Relaxed point defects in Zn2Ge5N8 (P-42m)

Each is one defect in a periodic cell, named by the atoms that it adds and removes. Nearby atoms may have rearranged, and its site needn't be the most stable one. Unless it was free, the lattice is the bulk crystal's, which may come from another functional.

One Zn vacancy (Ge50N80Zn19, charge -2), relaxed in r2SCAN:
149
Lattice="4.38 8.76 -9.0143 4.38 8.76 9.0143 8.76 -4.38 -9.0143" pbc="T T T"
N 12.07 5.468 -14.802
Zn 10.96 2.201 -13.52
Zn 10.976 6.575 -13.523
N 9.839 1.079 -12.257
N 12.071 3.313 -12.27
N 9.842 5.464 -12.259
N 12.071 7.679 -12.242
Ge 8.759 2.192 -11.187
Ge 10.966 4.39 -11.193
Ge 8.76 6.568 -11.189
Ge 13.173 6.554 -11.19
Ge 10.962 8.753 -11.187
N 9.901 -1.139 -10.144
N 9.901 3.251 -10.148
N 7.62 5.509 -10.148
N 11.989 5.527 -10.123
N 9.891 7.629 -10.134
N 14.262 7.637 -10.101
N 12.007 9.901 -10.138
Ge 6.58 2.191 -9.012
Ge 10.95 2.2 -9.021
Ge 6.571 6.559 -9.02
Ge 10.94 6.569 -9.012
Ge 10.956 10.949 -9.014
Ge 15.33 10.955 -9.017
N 7.614 -1.147 -7.909
N 9.908 1.15 -7.91
N 7.632 3.239 -7.884
N 12.009 3.249 -7.898
N 5.511 5.51 -7.897
N 9.889 5.521 -7.884
N 7.613 7.609 -7.909
N 11.991 7.625 -7.889
N 5.503 9.882 -7.93
N 9.906 9.905 -7.908
N 14.275 9.905 -7.891
N 12.007 12.01 -7.897
N 16.378 12.007 -7.893
Ge 8.796 -2.174 -6.841
Ge 6.589 -0.008 -6.844
Ge 8.77 2.173 -6.841
Ge 6.572 4.38 -6.844
Ge 10.948 4.379 -6.845
Ge 4.386 6.582 -6.845
Ge 8.75 6.585 -6.84
Ge 13.134 6.572 -6.848
Ge 6.587 8.793 -6.842
Ge 10.93 8.767 -6.843
Ge 8.724 10.933 -6.841
Ge 13.136 10.954 -6.839
Ge 15.341 13.149 -6.836
N 5.463 -1.08 -5.777
N 9.824 -1.062 -5.835
N 7.694 1.067 -5.764
N 5.462 3.297 -5.775
N 9.843 3.297 -5.774
N 3.303 5.462 -5.78
N 7.677 5.461 -5.773
N 12.06 5.459 -5.775
N 5.462 7.69 -5.791
N 9.827 7.691 -5.763
N 14.218 7.683 -5.779
N 7.697 9.821 -5.834
N 12.055 9.84 -5.775
N 9.828 12.053 -5.786
N 14.22 12.064 -5.777
Zn 8.834 -0.071 -4.512
Zn 4.386 -0.003 -4.508
Zn 6.585 2.176 -4.512
Zn 10.953 2.163 -4.51
Zn 4.386 4.385 -4.512
Zn 8.761 4.378 -4.51
Zn 6.569 6.597 -4.509
Zn 10.939 6.581 -4.512
Zn 4.452 8.833 -4.509
Zn 8.689 8.833 -4.51
Zn 13.134 8.762 -4.509
Zn 10.922 10.947 -4.504
Zn 8.687 13.069 -4.506
Zn 13.141 13.138 -4.504
N 9.829 14.208 -3.255
N 3.299 -1.081 -3.244
N 5.463 1.076 -3.237
N 9.848 1.069 -3.23
N 3.306 3.303 -3.24
N 7.685 3.298 -3.24
N 12.06 3.296 -3.241
N 5.461 5.463 -3.242
N 9.836 5.46 -3.241
N 7.674 7.692 -3.23
N 12.057 7.683 -3.237
N 5.44 9.822 -3.184
N 9.829 9.842 -3.225
N 7.699 12.078 -3.183
N 12.058 12.057 -3.243
Ge 2.188 -0.006 -2.171
Ge 4.385 2.188 -2.171
Ge 8.77 2.178 -2.18
Ge 2.193 4.385 -2.171
Ge 6.575 4.383 -2.179
Ge 10.945 4.376 -2.178
Ge 4.387 6.589 -2.176
Ge 8.751 6.581 -2.181
Ge 13.135 6.572 -2.17
Ge 6.553 8.796 -2.177
Ge 10.938 8.766 -2.172
Ge 8.726 10.966 -2.175
Ge 6.586 13.104 -2.176
Ge 10.934 13.131 -2.177
Ge 8.754 15.311 -2.174
N 3.24 1.138 -1.13
N 5.526 3.244 -1.126
N 9.89 3.247 -1.12
N 3.245 5.529 -1.13
N 7.631 5.512 -1.121
N 11.994 5.515 -1.126
N 5.526 7.613 -1.11
N 9.893 7.618 -1.124
N 7.637 9.882 -1.087
N 12.009 9.891 -1.12
N 9.911 11.993 -1.109
N 7.615 14.286 -1.11
N 9.896 16.371 -1.128
Ge 2.191 2.189 0.001
Ge 6.57 6.563 -0.003
Ge 10.944 6.569 -0.001
Ge 6.57 10.95 -0.005
N 3.258 3.257 1.083
N 5.522 5.512 1.12
N 9.893 5.508 1.117
N 7.624 7.614 1.123
N 5.518 9.899 1.125
N 9.909 9.894 1.125
N 7.622 12 1.126
Ge 2.174 4.346 2.172
Ge 6.559 4.369 2.178
Ge 4.373 6.557 2.168
Ge 8.764 6.564 2.174
Ge 6.568 8.755 2.167
Ge 8.766 10.947 2.166
Ge 6.572 13.144 2.167
N 3.298 5.449 3.223
N 7.681 5.453 3.237
N 5.456 7.677 3.233
N 7.683 9.835 3.235
Zn 6.559 6.556 4.504
Zn 4.376 8.753 4.504
Zn 6.571 10.948 4.508
N 5.454 9.836 5.775
